Relaxed structures: P63mc AlN(10-10) on 4H SiC(10-10)

2 cells of AlN(10-10) on 1 of SiC(10-10), with [1-210] along [1-210]; the film is strained by +1.2% and −0.9% in the plane and +0.0% along its normal. The learned potential PET-MAD placed the film on the substrate, for up to three pairs of terminations. DFT then relaxed up to 6 Å on each side of the interface, with the rest of the substrate held and the rest of the film rigid, and the same atoms of each slab alone.

The interface (28 Al, 28 C, 28 N and 28 Si atoms), relaxed in r2SCAN+rVV10:
112
Lattice="3.074 0 0 0 10.0628 0 0 0 50.4" pbc="T T F"
C 1.536 0.694 7.003
Si 1.536 2.399 7.065
C 3.072 3.258 7.622
Si 3.072 9.985 7.612
C 3.071 8.194 7.849
Si 3.072 5.066 7.918
Si 1.535 7.62 8.584
C 1.536 5.689 8.656
C 3.073 0.627 9.53
Si 0 2.467 9.565
Si 1.536 0.002 10.401
C 1.536 3.169 10.388
C 1.536 8.179 10.437
Si 1.537 5.047 10.461
C 3.073 5.664 11.305
Si 0 7.579 11.299
C 1.537 0.625 12.194
Si 1.537 2.516 12.194
Si 0 0.001 13.082
C 0 3.147 13.082
Si 0 5.033 13.082
C 0 8.178 13.082
C 1.537 5.656 13.969
Si 1.537 7.548 13.969
C 0 0.625 14.857
Si 0 2.516 14.857
Si 1.537 0.001 15.744
C 1.537 3.147 15.744
Si 1.537 5.033 15.744
C 1.537 8.178 15.744
C 0 5.656 16.631
Si 0 7.548 16.631
C 1.537 0.625 17.519
Si 1.537 2.516 17.519
Si 0 0.001 18.406
C 0 3.147 18.406
Si 0 5.033 18.406
C 0 8.178 18.406
C 1.537 5.656 19.294
Si 1.537 7.548 19.294
C 0 0.624 20.173
Si 0 2.516 20.187
Si 1.537 10.055 21.05
C 1.537 3.148 21.056
Si 1.537 5.04 21.08
C 1.537 8.178 21.084
C 0.001 5.659 21.951
Si 0.001 7.549 21.987
C 1.538 0.626 22.812
Si 1.538 2.485 22.885
C 0.001 3.158 23.573
Si 0.001 0.041 23.71
Si 0.001 5.011 23.768
C 0.001 8.226 23.805
C 1.538 5.665 24.537
Si 1.538 7.516 24.636
N 1.539 7.695 26.399
Al 1.54 0.914 26.519
Al 1.539 5.681 26.5
N 1.539 2.695 26.552
N 0.003 0.152 27.3
Al 0.002 3.277 27.326
Al 0.002 8.326 27.296
N 0.002 5.187 27.394
Al 0.003 0.802 29.135
N 0.002 7.724 29.09
N 0.002 2.687 29.162
Al 0.002 5.812 29.151
N 1.54 0.166 30.02
Al 1.539 3.299 30.031
N 1.54 5.214 30.044
Al 1.539 8.328 30.016
Al 1.54 0.787 31.818
N 1.539 2.692 31.816
Al 1.54 5.818 31.818
N 1.539 7.724 31.816
N 0.003 0.176 32.72
Al 0.002 3.302 32.717
N 0.003 5.208 32.72
Al 0.002 8.334 32.717
Al 0.003 0.787 34.505
N 0.002 2.692 34.502
Al 0.003 5.818 34.505
N 0.002 7.724 34.502
N 1.54 0.176 35.407
Al 1.539 3.302 35.404
N 1.54 5.208 35.407
Al 1.539 8.334 35.404
Al 1.54 0.787 37.192
N 1.539 2.692 37.189
Al 1.54 5.818 37.192
N 1.539 7.724 37.189
N 0.003 0.176 38.093
Al 0.002 3.302 38.091
N 0.003 5.208 38.093
Al 0.002 8.334 38.091
Al 0.002 0.774 39.885
N 0.001 2.685 39.88
Al 0.002 5.805 39.885
N 0.001 7.716 39.88
Al 1.539 3.316 40.734
Al 1.539 8.348 40.734
N 1.539 0.176 40.771
N 1.539 5.207 40.771
Al 1.539 0.756 42.639
N 1.539 2.664 42.579
Al 1.539 5.787 42.639
N 1.539 7.695 42.579
Al 0.001 3.431 43.212
Al 0.001 8.462 43.212
N 0.001 0.147 43.406
N 0.001 5.179 43.406

The strained slab of P63mc AlN(10-10) alone (28 Al and 28 N atoms), relaxed in r2SCAN+rVV10:
56
Lattice="3.074 0 0 0 10.0628 0 0 0 30.24" pbc="T T F"
N 1.541 2.63 6.655
N 1.541 7.661 6.655
Al 1.541 0.882 6.855
Al 1.541 5.913 6.855
Al 0.004 3.236 7.422
Al 0.004 8.268 7.422
N 0.004 0.113 7.495
N 0.004 5.145 7.495
Al 0.005 0.765 9.329
N 0.005 2.658 9.295
Al 0.005 5.797 9.329
N 0.005 7.689 9.295
N 1.542 0.138 10.194
Al 1.542 3.256 10.18
N 1.542 5.169 10.194
Al 1.542 8.288 10.18
Al 1.542 0.753 11.983
N 1.542 2.659 11.98
Al 1.542 5.785 11.983
N 1.542 7.69 11.98
N 0.005 0.143 12.885
Al 0.004 3.268 12.882
N 0.005 5.174 12.885
Al 0.004 8.3 12.882
Al 0.005 0.753 14.67
N 0.005 2.659 14.667
Al 0.005 5.785 14.67
N 0.005 7.69 14.667
N 1.542 0.143 15.572
Al 1.541 3.268 15.569
N 1.542 5.174 15.572
Al 1.541 8.3 15.569
Al 1.542 0.753 17.356
N 1.542 2.659 17.354
Al 1.542 5.785 17.356
N 1.542 7.69 17.354
N 0.005 0.143 18.258
Al 0.004 3.268 18.255
N 0.005 5.174 18.258
Al 0.004 8.3 18.255
Al 0.005 0.74 20.049
N 0.004 2.651 20.044
Al 0.005 5.772 20.049
N 0.004 7.683 20.044
N 1.541 0.142 20.936
Al 1.541 3.283 20.899
N 1.541 5.174 20.936
Al 1.541 8.314 20.899
N 1.541 2.63 22.743
N 1.541 7.661 22.743
Al 1.541 0.722 22.804
Al 1.541 5.754 22.804
Al 0.004 3.397 23.376
Al 0.004 8.428 23.376
N 0.003 0.114 23.571
N 0.003 5.145 23.571
